Relaxed point defects in ZnO (P63mc)

Each is one defect in a periodic cell, named by the atoms that it adds and removes. Nearby atoms may have rearranged, and its site needn't be the most stable one. Unless it was free, the lattice is the bulk crystal's, which may come from another functional.

One interstitial P atom (O36PZn36, atomic moments summing to 0.7 μB), loosely relaxed in r2SCAN:
73
Lattice="9.706 0 0 4.853 8.4057 0 0 0 10.4218" pbc="T T T"
Zn 4.79 4.616 0.036
Zn 9.693 7.46 0.012
Zn 3.091 1.789 0.052
Zn 11.188 4.556 0.063
O 10.633 2.368 0.96
O 3.315 1.816 2.045
O 6.478 1.851 1.971
O 4.841 4.623 2.004
O 8.078 4.692 1.988
O 11.314 4.775 2.042
O 6.458 7.434 1.969
O 12.924 7.381 1.954
O 9.693 7.489 1.992
P 9.821 2.033 2.258
Zn 7.999 0.794 2.565
Zn 4.918 0.926 2.644
Zn 3.175 3.717 2.568
Zn 6.475 3.716 2.597
Zn 4.836 6.488 2.592
Zn 8.09 6.541 2.566
Zn 11.301 6.596 2.647
Zn 1.937 0.709 2.85
Zn 9.7 4.132 2.961
O 8.09 6.575 4.545
O 4.88 0.932 4.612
O 8.102 0.952 4.587
O 3.229 3.748 4.553
O 6.449 3.736 4.575
O 4.829 6.517 4.569
O 11.322 6.603 4.615
O 1.673 0.904 4.777
O 9.693 3.906 4.924
Zn 3.315 1.929 5.244
Zn 6.49 1.882 5.231
Zn 9.717 1.938 5.185
Zn 4.836 4.656 5.234
Zn 6.441 7.387 5.233
Zn 12.963 7.497 5.232
Zn 7.96 4.754 5.271
Zn 11.437 4.762 5.275
Zn 9.69 7.483 5.272
O 3.27 1.888 7.189
O 6.426 1.862 7.201
O 9.677 1.852 7.198
O 4.807 4.631 7.203
O 7.964 4.703 7.209
O 11.376 4.694 7.219
O 6.435 7.365 7.17
O 12.915 7.431 7.198
O 9.673 7.455 7.24
Zn 1.661 0.864 7.586
Zn 9.667 3.822 7.589
Zn 8.025 0.894 7.743
Zn 4.816 6.488 7.843
Zn 4.824 0.918 7.888
Zn 3.207 3.711 7.913
Zn 6.416 3.717 7.872
Zn 8.057 6.529 7.905
Zn 11.294 6.524 7.893
O 1.684 0.767 9.529
O 9.607 3.818 9.545
O 8.048 0.879 9.74
Zn 9.729 1.844 9.742
O 4.808 0.93 9.848
O 6.428 3.71 9.84
O 4.818 6.478 9.81
O 11.285 6.478 9.848
O 3.166 3.682 9.871
O 8.068 6.515 9.86
Zn 6.456 1.835 10.415
Zn 8.078 4.627 10.419
Zn 6.424 7.449 10.401
Zn 12.909 7.421 10.408

One interstitial P atom (O36PZn36, charge +2, atomic moments summing to 0.7 μB), loosely relaxed in r2SCAN:
73
Lattice="9.706 0 0 4.853 8.4057 0 0 0 10.4218" pbc="T T T"
P 9.82 0.878 1.616
O 3.502 1.918 1.921
O 6.572 1.867 1.935
O 4.928 4.706 1.946
O 12.795 7.323 1.912
O 5.986 8.045 1.873
O 8.108 4.619 1.957
O 11.346 4.671 1.955
O 9.63 7.467 1.956
O 10.504 2.114 2.242
Zn 3.285 3.781 2.542
Zn 5.016 0.906 2.575
Zn 6.471 3.71 2.601
Zn 4.713 6.482 2.615
Zn 11.219 6.469 2.615
Zn 9.743 3.855 2.689
Zn 8.276 6.364 2.688
Zn 7.843 0.706 2.759
Zn 2.31 1.02 3.052
O 4.847 0.912 4.54
O 3.233 3.737 4.524
O 4.833 6.536 4.542
O 8.068 0.893 4.65
O 6.456 3.737 4.558
O 9.668 3.723 4.629
O 8.045 6.53 4.564
O 11.248 6.52 4.571
O 1.701 0.906 4.82
Zn 6.44 1.891 5.199
Zn 9.708 1.851 5.227
Zn 11.329 4.648 5.203
Zn 4.845 4.667 5.206
Zn 12.895 7.388 5.208
Zn 3.373 1.963 5.33
Zn 8.046 4.65 5.257
Zn 6.426 7.395 5.272
Zn 9.67 7.483 5.259
O 6.414 1.876 7.14
O 12.893 7.384 7.148
O 9.681 1.831 7.225
O 3.288 1.891 7.238
O 11.319 4.63 7.158
O 4.839 4.657 7.164
O 8.052 4.655 7.204
O 6.439 7.405 7.221
O 9.659 7.448 7.205
Zn 1.674 0.902 7.648
Zn 7.994 0.86 7.631
Zn 9.689 3.748 7.743
Zn 4.866 0.9 7.847
Zn 6.434 3.716 7.821
Zn 3.23 3.755 7.844
Zn 4.798 6.501 7.82
Zn 8.066 6.501 7.844
Zn 11.271 6.483 7.8
O 7.965 0.846 9.599
O 1.712 0.932 9.643
O 9.684 3.689 9.744
O 4.861 0.898 9.803
Zn 9.66 1.772 9.809
O 3.237 3.746 9.806
O 6.459 3.719 9.789
O 4.812 6.549 9.8
O 8.052 6.503 9.84
O 11.249 6.465 9.762
Zn 6.45 7.485 10.214
Zn 12.84 7.429 10.343
Zn 3.263 1.876 10.382
Zn 6.475 1.85 10.37
Zn 8.085 4.617 10.388
Zn 11.296 4.613 10.41
Zn 4.859 4.672 10.395
Zn 9.687 7.448 10.388
